Relaxed structures from a DFT study of the reaction Si3H8(g) + H* → SiH3* + Si2H6(g) (exchange with a surface group; the molecule's Si atom gives one of its own H atoms to the leaving group, and takes the surface's) at a surface Si atom on H-covered Si0.75Ge0.25(001)-2×1, strained to the lattice of Si (−1.0%)

They can include metastable forms and reference structures, such as a clean host or a free molecule. Learned potentials proposed many of the starting structures, and made any amorphous part.

A slab (Ge27H56Si88), relaxed in r2SCAN+rVV10 with the first 64 atoms held:
171
Lattice="15.3748 0 0 0 15.3748 0 0 0 27.5" pbc="T T F"
H 1.922 0.796 6.033
H 5.766 0.796 6.033
H 9.609 0.796 6.033
H 13.453 0.758 6
H 1.922 3.047 6.033
H 5.766 3.047 6.033
H 9.609 3.047 6.033
H 13.453 3.085 6
H 1.922 4.64 6.033
H 5.766 4.64 6.033
H 9.609 4.602 6
H 13.453 4.602 6
H 1.922 6.891 6.033
H 5.766 6.891 6.033
H 9.609 6.929 6
H 13.453 6.929 6
H 1.922 8.446 6
H 5.766 8.483 6.033
H 9.609 8.483 6.033
H 13.453 8.483 6.033
H 5.766 10.735 6.033
H 9.609 10.735 6.033
H 13.453 10.735 6.033
H 1.922 10.773 6
H 1.922 12.327 6.033
H 5.766 12.327 6.033
H 9.609 12.327 6.033
H 13.453 12.327 6.033
H 1.922 14.579 6.033
H 5.766 14.579 6.033
H 9.609 14.579 6.033
H 13.453 14.579 6.033
Si 1.922 1.922 7.009
Si 5.766 1.922 7.009
Si 9.609 1.922 7.009
Ge 13.453 1.922 7.009
Si 1.922 5.766 7.009
Si 5.766 5.766 7.009
Ge 9.609 5.766 7.009
Ge 13.453 5.766 7.009
Ge 1.922 9.609 7.009
Si 5.766 9.609 7.009
Si 9.609 9.609 7.009
Si 13.453 9.609 7.009
Si 1.922 13.453 7.009
Si 5.766 13.453 7.009
Si 9.609 13.453 7.009
Si 13.453 13.453 7.009
Si 0 1.922 8.391
Ge 3.844 1.922 8.391
Si 7.687 1.922 8.391
Si 11.531 1.922 8.391
Ge 0 5.766 8.391
Si 3.844 5.766 8.391
Si 7.687 5.766 8.391
Si 11.531 5.766 8.391
Si 0 9.609 8.391
Si 3.844 9.609 8.391
Si 7.687 9.609 8.391
Si 11.531 9.609 8.391
Ge 0 13.453 8.391
Ge 3.844 13.453 8.391
Si 7.687 13.453 8.391
Si 11.531 13.453 8.391
Si 7.632 3.847 9.741
Si 11.576 3.842 9.736
Si 7.68 11.529 9.742
Si 11.545 11.531 9.74
Si 7.658 0 9.76
Ge 11.563 -0.001 9.792
Si 15.347 0.025 9.778
Si 15.347 3.818 9.774
Si 3.859 3.868 9.771
Si 0.006 7.713 9.764
Si 3.865 7.69 9.753
Ge 7.651 7.686 9.795
Ge 11.545 7.689 9.779
Si 3.857 11.507 9.764
Si 15.372 11.506 9.763
Ge 3.873 15.372 9.842
Si 9.612 11.528 11.047
Si 1.883 0.007 11.107
Si 1.915 3.844 11.062
Ge 9.605 3.844 11.058
Si 1.934 7.691 11.065
Si 9.607 7.693 11.125
Si 1.928 11.522 11.066
Si 9.578 15.372 11.082
Si 13.484 0.009 11.24
Si 13.447 3.805 11.19
Si 5.754 3.851 11.185
Si 5.723 7.688 11.216
Ge 13.495 7.714 11.244
Ge 5.774 11.547 11.217
Ge 13.456 11.538 11.211
Si 5.808 15.354 11.247
Si 1.909 1.938 12.401
Si 9.606 1.904 12.412
Si 1.907 5.764 12.387
Si 9.627 5.774 12.427
Si 1.924 9.607 12.399
Si 9.625 9.63 12.406
Si 1.921 13.444 12.394
Si 9.596 13.443 12.374
Ge 5.738 1.934 12.64
Si 13.421 1.92 12.625
Ge 5.728 5.764 12.648
Si 13.493 13.476 12.631
Ge 13.461 5.717 12.655
Ge 5.767 9.583 12.69
Si 13.46 9.635 12.678
Si 5.783 13.469 12.668
Ge 0.07 1.938 13.926
Si 11.419 1.919 13.89
Si 3.693 1.953 13.906
Si 0.127 5.758 13.909
Si 3.683 5.762 13.915
Si 11.424 5.758 13.921
Si 0.11 9.62 13.894
Si 3.703 9.583 13.93
Si 7.839 9.619 13.931
Si 11.439 9.618 13.901
Si 0.116 13.441 13.897
Si 7.814 13.437 13.896
Si 3.74 13.458 13.876
Ge 11.448 13.456 13.893
Ge 7.795 1.901 13.961
Ge 7.804 5.793 13.959
Si 10.824 0.018 15.141
Si 10.885 3.834 15.149
Si 0.672 7.694 15.116
Si 3.067 7.674 15.133
Si 10.876 7.697 15.13
Si 0.686 11.53 15.134
Si 8.421 11.54 15.135
Si 10.823 11.514 15.145
Si 0.686 15.347 15.141
Ge 3.125 0.003 15.155
Si 0.719 3.873 15.172
Si 3.116 3.854 15.151
Si 8.484 7.735 15.158
Ge 3.128 11.539 15.165
Si 8.426 15.318 15.161
Ge 8.452 3.844 15.257
H 11.386 0.013 16.525
H 3.686 3.849 16.531
H 11.488 3.812 16.514
H 5.791 6.059 16.532
H 0.12 7.693 16.504
H 3.559 7.665 16.542
H 11.43 7.713 16.516
H 5.805 9.461 16.451
H 0.128 11.529 16.518
H 11.37 11.528 16.534
H 7.865 11.573 16.52
H 0.138 15.332 16.529
H 0.167 3.888 16.559
H 7.998 7.733 16.568
H 3.688 11.567 16.594
H 7.889 15.288 16.553
H 3.696 15.369 16.58
H 7.91 3.842 16.693
Si 5.842 6.626 17.907
Si 5.822 8.976 17.861
H 8.933 9.565 18.282
H 4.579 9.473 18.515
H 7.081 6.13 18.564
H 4.672 6.114 18.668
Si 7.667 9.86 19.002
H 7.549 11.331 19.169
H 7.74 9.239 20.351

A slab (Ge27H56Si88), relaxed in r2SCAN+rVV10 with the first 64 atoms held:
171
Lattice="15.3748 0 0 0 15.3748 0 0 0 27.5" pbc="T T F"
H 1.922 0.796 6.033
H 5.766 0.796 6.033
H 9.609 0.796 6.033
H 13.453 0.758 6
H 1.922 3.047 6.033
H 5.766 3.047 6.033
H 9.609 3.047 6.033
H 13.453 3.085 6
H 1.922 4.64 6.033
H 5.766 4.64 6.033
H 9.609 4.602 6
H 13.453 4.602 6
H 1.922 6.891 6.033
H 5.766 6.891 6.033
H 9.609 6.929 6
H 13.453 6.929 6
H 1.922 8.446 6
H 5.766 8.483 6.033
H 9.609 8.483 6.033
H 13.453 8.483 6.033
H 5.766 10.735 6.033
H 9.609 10.735 6.033
H 13.453 10.735 6.033
H 1.922 10.773 6
H 1.922 12.327 6.033
H 5.766 12.327 6.033
H 9.609 12.327 6.033
H 13.453 12.327 6.033
H 1.922 14.579 6.033
H 5.766 14.579 6.033
H 9.609 14.579 6.033
H 13.453 14.579 6.033
Si 1.922 1.922 7.009
Si 5.766 1.922 7.009
Si 9.609 1.922 7.009
Ge 13.453 1.922 7.009
Si 1.922 5.766 7.009
Si 5.766 5.766 7.009
Ge 9.609 5.766 7.009
Ge 13.453 5.766 7.009
Ge 1.922 9.609 7.009
Si 5.766 9.609 7.009
Si 9.609 9.609 7.009
Si 13.453 9.609 7.009
Si 1.922 13.453 7.009
Si 5.766 13.453 7.009
Si 9.609 13.453 7.009
Si 13.453 13.453 7.009
Si 0 1.922 8.391
Ge 3.844 1.922 8.391
Si 7.687 1.922 8.391
Si 11.531 1.922 8.391
Ge 0 5.766 8.391
Si 3.844 5.766 8.391
Si 7.687 5.766 8.391
Si 11.531 5.766 8.391
Si 0 9.609 8.391
Si 3.844 9.609 8.391
Si 7.687 9.609 8.391
Si 11.531 9.609 8.391
Ge 0 13.453 8.391
Ge 3.844 13.453 8.391
Si 7.687 13.453 8.391
Si 11.531 13.453 8.391
Si 7.632 3.847 9.742
Si 11.576 3.842 9.737
Si 7.68 11.529 9.742
Si 11.545 11.531 9.74
Si 7.657 0 9.76
Ge 11.563 -0.001 9.793
Si 15.347 0.025 9.778
Si 15.347 3.818 9.774
Si 3.86 3.868 9.771
Si 0.007 7.713 9.764
Si 3.865 7.69 9.754
Ge 7.65 7.686 9.795
Ge 11.545 7.689 9.779
Si 3.857 11.507 9.764
Si 15.372 11.506 9.763
Ge 3.874 15.371 9.843
Si 9.612 11.529 11.046
Si 1.884 0.007 11.106
Si 1.915 3.844 11.062
Ge 9.604 3.845 11.06
Si 1.934 7.691 11.065
Si 9.607 7.692 11.125
Si 1.928 11.522 11.066
Si 9.577 15.372 11.083
Si 13.484 0.008 11.239
Si 13.447 3.805 11.189
Si 5.755 3.851 11.186
Si 5.724 7.688 11.217
Ge 13.496 7.713 11.243
Ge 5.774 11.547 11.218
Ge 13.457 11.538 11.21
Si 5.808 15.353 11.248
Si 1.909 1.938 12.4
Si 9.606 1.904 12.412
Si 1.906 5.763 12.385
Si 9.626 5.775 12.43
Si 1.925 9.607 12.4
Si 9.626 9.629 12.404
Si 1.921 13.444 12.394
Si 9.595 13.442 12.375
Ge 5.738 1.934 12.641
Si 13.421 1.92 12.623
Si 13.493 13.476 12.63
Ge 13.461 5.717 12.654
Ge 5.729 5.763 12.65
Ge 5.768 9.582 12.691
Si 13.461 9.635 12.677
Si 5.784 13.468 12.67
Ge 0.069 1.938 13.924
Si 11.419 1.92 13.889
Si 3.692 1.953 13.906
Si 0.126 5.757 13.908
Si 3.682 5.76 13.914
Si 11.425 5.758 13.921
Si 0.11 9.619 13.894
Si 3.704 9.582 13.932
Si 7.841 9.619 13.929
Si 11.44 9.617 13.898
Si 0.116 13.441 13.896
Si 7.815 13.436 13.9
Si 3.74 13.456 13.877
Ge 11.448 13.457 13.891
Ge 7.796 1.902 13.962
Ge 7.804 5.794 13.966
Si 10.826 0.018 15.141
Si 10.888 3.834 15.149
Si 0.671 7.692 15.116
Si 3.066 7.671 15.131
Si 10.879 7.698 15.129
Si 0.684 11.53 15.134
Si 8.424 11.537 15.138
Si 10.827 11.514 15.143
Si 0.685 15.347 15.14
Ge 3.124 0.002 15.155
Si 0.717 3.873 15.171
Si 3.113 3.853 15.152
Si 8.485 7.738 15.162
Ge 3.127 11.537 15.167
Si 8.427 15.319 15.162
Ge 8.456 3.842 15.26
H 11.389 0.015 16.523
H 3.683 3.848 16.531
H 11.49 3.813 16.514
H 5.805 6.042 16.51
H 0.121 7.69 16.504
H 3.557 7.657 16.541
H 11.435 7.715 16.515
H 5.799 9.443 16.467
H 0.119 11.531 16.515
H 11.378 11.527 16.53
H 7.874 11.557 16.526
H 0.138 15.332 16.529
H 0.163 3.888 16.557
H 8.002 7.751 16.574
H 3.686 11.566 16.596
H 7.891 15.291 16.555
H 3.694 15.37 16.581
H 7.92 3.835 16.699
Si 5.817 6.591 17.893
Si 5.768 8.942 17.872
H 4.496 9.414 18.485
H 8.858 9.49 18.47
H 4.635 6.057 18.62
H 7.046 6.103 18.573
Si 7.555 9.821 19.104
H 7.454 11.297 19.243
H 7.532 9.218 20.464

A slab (Ge27H56Si88), relaxed in r2SCAN+rVV10 with the first 64 atoms held:
171
Lattice="15.3748 0 0 0 15.3748 0 0 0 27.5" pbc="T T F"
H 1.922 0.796 6.033
H 5.766 0.796 6.033
H 9.609 0.796 6.033
H 13.453 0.758 6
H 1.922 3.047 6.033
H 5.766 3.047 6.033
H 9.609 3.047 6.033
H 13.453 3.085 6
H 1.922 4.64 6.033
H 5.766 4.64 6.033
H 9.609 4.602 6
H 13.453 4.602 6
H 1.922 6.891 6.033
H 5.766 6.891 6.033
H 9.609 6.929 6
H 13.453 6.929 6
H 1.922 8.446 6
H 5.766 8.483 6.033
H 9.609 8.483 6.033
H 13.453 8.483 6.033
H 5.766 10.735 6.033
H 9.609 10.735 6.033
H 13.453 10.735 6.033
H 1.922 10.773 6
H 1.922 12.327 6.033
H 5.766 12.327 6.033
H 9.609 12.327 6.033
H 13.453 12.327 6.033
H 1.922 14.579 6.033
H 5.766 14.579 6.033
H 9.609 14.579 6.033
H 13.453 14.579 6.033
Si 1.922 1.922 7.009
Si 5.766 1.922 7.009
Si 9.609 1.922 7.009
Ge 13.453 1.922 7.009
Si 1.922 5.766 7.009
Si 5.766 5.766 7.009
Ge 9.609 5.766 7.009
Ge 13.453 5.766 7.009
Ge 1.922 9.609 7.009
Si 5.766 9.609 7.009
Si 9.609 9.609 7.009
Si 13.453 9.609 7.009
Si 1.922 13.453 7.009
Si 5.766 13.453 7.009
Si 9.609 13.453 7.009
Si 13.453 13.453 7.009
Si 0 1.922 8.391
Ge 3.844 1.922 8.391
Si 7.687 1.922 8.391
Si 11.531 1.922 8.391
Ge 0 5.766 8.391
Si 3.844 5.766 8.391
Si 7.687 5.766 8.391
Si 11.531 5.766 8.391
Si 0 9.609 8.391
Si 3.844 9.609 8.391
Si 7.687 9.609 8.391
Si 11.531 9.609 8.391
Ge 0 13.453 8.391
Ge 3.844 13.453 8.391
Si 7.687 13.453 8.391
Si 11.531 13.453 8.391
Si 7.634 3.846 9.741
Si 11.576 3.842 9.74
Si 7.681 11.529 9.741
Si 11.547 11.53 9.741
Si 7.658 0.001 9.76
Ge 11.563 -0.001 9.794
Si 15.347 0.026 9.779
Si 15.345 3.818 9.777
Si 3.858 3.868 9.771
Si 0.005 7.713 9.764
Si 3.863 7.69 9.75
Ge 7.652 7.686 9.793
Ge 11.549 7.69 9.778
Si 3.855 11.508 9.763
Si 15.371 11.505 9.765
Ge 3.872 15.371 9.842
Si 9.614 11.527 11.045
Si 1.883 0.007 11.108
Si 1.914 3.843 11.064
Ge 9.604 3.844 11.064
Si 1.933 7.691 11.062
Si 9.61 7.696 11.119
Si 1.927 11.522 11.066
Si 9.578 15.372 11.083
Si 13.484 0.009 11.242
Si 5.755 3.847 11.182
Si 13.446 3.809 11.198
Si 5.722 7.69 11.208
Ge 13.496 7.713 11.247
Ge 13.457 11.533 11.217
Ge 5.774 11.55 11.212
Si 5.807 15.353 11.246
Si 1.91 1.938 12.404
Si 9.604 1.901 12.419
Si 1.905 5.765 12.385
Si 9.631 5.782 12.424
Si 1.922 9.605 12.396
Si 9.626 9.628 12.404
Si 1.922 13.444 12.395
Si 9.597 13.441 12.372
Ge 5.735 1.931 12.641
Si 13.419 1.921 12.63
Ge 5.725 5.764 12.634
Si 13.494 13.475 12.632
Ge 13.461 5.723 12.668
Ge 5.769 9.586 12.679
Si 13.461 9.629 12.689
Si 5.783 13.469 12.667
Ge 0.07 1.938 13.929
Si 11.416 1.921 13.898
Si 3.694 1.951 13.911
Si 0.134 5.764 13.918
Si 3.686 5.763 13.905
Ge 7.798 5.812 13.94
Si 11.417 5.765 13.933
Si 0.117 9.613 13.902
Si 3.706 9.581 13.917
Si 7.838 9.618 13.922
Si 11.432 9.61 13.908
Si 0.117 13.439 13.899
Si 7.815 13.431 13.892
Si 3.742 13.458 13.877
Ge 11.448 13.455 13.891
Ge 7.788 1.894 13.967
Si 10.827 0.014 15.145
Si 3.121 3.857 15.149
Si 0.702 7.694 15.131
Si 3.105 7.674 15.14
Si 10.847 7.698 15.148
Si 0.691 11.528 15.135
Si 8.418 11.535 15.135
Si 10.821 11.514 15.142
Si 0.685 15.346 15.143
Ge 3.124 0.001 15.159
Si 10.877 3.838 15.156
Si 0.723 3.874 15.174
Ge 8.445 3.859 15.221
Si 8.446 7.741 15.181
Ge 3.134 11.533 15.16
Si 8.431 15.307 15.158
H 11.385 0.003 16.53
H 11.463 3.813 16.528
H 3.692 3.863 16.528
H 0.146 7.694 16.517
H 3.654 7.664 16.528
H 11.411 7.717 16.53
H 0.137 11.528 16.521
H 7.869 11.548 16.524
H 11.367 11.53 16.531
H 7.896 15.242 16.549
H 0.138 15.329 16.531
H 0.176 3.889 16.562
H 7.867 3.898 16.645
H 7.907 7.751 16.573
H 3.699 11.551 16.587
H 3.689 15.363 16.587
H 5.935 2.017 16.833
H 9.372 1.862 17.827
Si 6.221 1.661 18.248
H 6.019 0.199 18.415
H 9.63 5.2 18.361
Si 8.393 2.291 18.864
H 7.277 5.282 18.872
H 5.242 2.37 19.115
Si 8.559 4.611 19.207
H 8.743 1.58 20.126
H 8.872 4.896 20.632

A slab (Ge27H50Si86), relaxed in r2SCAN+rVV10 with the first 64 atoms held:
163
Lattice="15.3748 0 0 0 15.3748 0 0 0 27.5" pbc="T T F"
H 1.922 0.796 6.033
H 5.766 0.796 6.033
H 9.609 0.796 6.033
H 13.453 0.758 6
H 1.922 3.047 6.033
H 5.766 3.047 6.033
H 9.609 3.047 6.033
H 13.453 3.085 6
H 1.922 4.64 6.033
H 5.766 4.64 6.033
H 9.609 4.602 6
H 13.453 4.602 6
H 1.922 6.891 6.033
H 5.766 6.891 6.033
H 9.609 6.929 6
H 13.453 6.929 6
H 1.922 8.446 6
H 5.766 8.483 6.033
H 9.609 8.483 6.033
H 13.453 8.483 6.033
H 5.766 10.735 6.033
H 9.609 10.735 6.033
H 13.453 10.735 6.033
H 1.922 10.773 6
H 1.922 12.327 6.033
H 5.766 12.327 6.033
H 9.609 12.327 6.033
H 13.453 12.327 6.033
H 1.922 14.579 6.033
H 5.766 14.579 6.033
H 9.609 14.579 6.033
H 13.453 14.579 6.033
Si 1.922 1.922 7.009
Si 5.766 1.922 7.009
Si 9.609 1.922 7.009
Ge 13.453 1.922 7.009
Si 1.922 5.766 7.009
Si 5.766 5.766 7.009
Ge 9.609 5.766 7.009
Ge 13.453 5.766 7.009
Ge 1.922 9.609 7.009
Si 5.766 9.609 7.009
Si 9.609 9.609 7.009
Si 13.453 9.609 7.009
Si 1.922 13.453 7.009
Si 5.766 13.453 7.009
Si 9.609 13.453 7.009
Si 13.453 13.453 7.009
Si 0 1.922 8.391
Ge 3.844 1.922 8.391
Si 7.687 1.922 8.391
Si 11.531 1.922 8.391
Ge 0 5.766 8.391
Si 3.844 5.766 8.391
Si 7.687 5.766 8.391
Si 11.531 5.766 8.391
Si 0 9.609 8.391
Si 3.844 9.609 8.391
Si 7.687 9.609 8.391
Si 11.531 9.609 8.391
Ge 0 13.453 8.391
Ge 3.844 13.453 8.391
Si 7.687 13.453 8.391
Si 11.531 13.453 8.391
Si 7.633 3.847 9.74
Si 11.577 3.843 9.739
Si 7.681 11.53 9.741
Si 11.548 11.531 9.74
Si 7.658 0 9.76
Ge 11.563 -0.002 9.793
Si 15.347 0.025 9.779
Si 15.345 3.818 9.776
Si 3.858 3.868 9.771
Si 0.005 7.713 9.764
Si 3.864 7.689 9.752
Ge 7.652 7.686 9.793
Ge 11.546 7.688 9.78
Si 3.856 11.508 9.763
Si 15.371 11.505 9.765
Ge 3.873 15.371 9.842
Si 9.615 11.532 11.043
Si 1.883 0.006 11.107
Si 1.914 3.844 11.062
Ge 9.604 3.847 11.061
Si 1.933 7.691 11.063
Si 9.607 7.693 11.124
Si 1.928 11.521 11.067
Si 9.577 15.372 11.083
Si 13.484 0.008 11.242
Si 5.755 3.849 11.182
Si 13.446 3.808 11.196
Si 5.724 7.688 11.211
Ge 13.495 7.713 11.247
Ge 5.775 11.55 11.213
Ge 13.457 11.534 11.217
Si 5.808 15.353 11.245
Si 1.908 1.937 12.401
Si 9.606 1.904 12.412
Si 1.904 5.765 12.384
Si 9.623 5.777 12.432
Si 1.924 9.605 12.398
Si 9.63 9.632 12.398
Si 1.921 13.443 12.395
Si 9.595 13.443 12.376
Ge 5.738 1.933 12.637
Si 13.42 1.921 12.627
Ge 5.728 5.762 12.641
Si 13.493 13.475 12.634
Ge 13.459 5.722 12.666
Ge 5.77 9.584 12.68
Si 13.461 9.63 12.688
Si 5.784 13.469 12.667
Ge 0.07 1.938 13.927
Si 11.417 1.921 13.892
Si 3.694 1.951 13.903
Si 0.131 5.763 13.917
Si 3.684 5.762 13.905
Si 11.415 5.762 13.931
Si 0.117 9.613 13.902
Si 3.708 9.579 13.921
Si 7.844 9.617 13.913
Si 11.432 9.614 13.906
Si 0.117 13.439 13.899
Si 7.813 13.435 13.9
Si 3.742 13.457 13.876
Ge 11.446 13.455 13.895
Ge 7.794 1.901 13.958
Ge 7.798 5.799 13.962
Si 10.823 0.018 15.142
Si 3.12 3.855 15.145
Si 0.698 7.693 15.129
Si 3.1 7.672 15.14
Si 10.844 7.698 15.138
Si 0.692 11.528 15.136
Si 8.415 11.532 15.135
Si 10.818 11.513 15.145
Si 0.687 15.346 15.142
Ge 3.127 0.002 15.155
Si 10.879 3.834 15.152
Si 0.723 3.873 15.173
Si 8.443 7.746 15.189
Ge 3.135 11.533 15.161
Si 8.424 15.319 15.16
Ge 8.445 3.844 15.256
H 11.383 0.014 16.526
H 11.478 3.81 16.519
H 3.695 3.856 16.522
H 0.143 7.692 16.515
H 3.638 7.659 16.532
H 11.407 7.717 16.521
H 0.137 11.527 16.521
H 7.862 11.541 16.522
H 11.364 11.526 16.534
H 0.141 15.331 16.531
H 0.176 3.887 16.561
H 3.7 11.553 16.588
H 7.887 15.293 16.553
H 3.698 15.37 16.58
H 7.902 3.833 16.692
Si 7.641 7.869 17.378
H 6.186 8.174 17.378
H 7.863 6.588 18.097
H 8.353 8.952 18.104
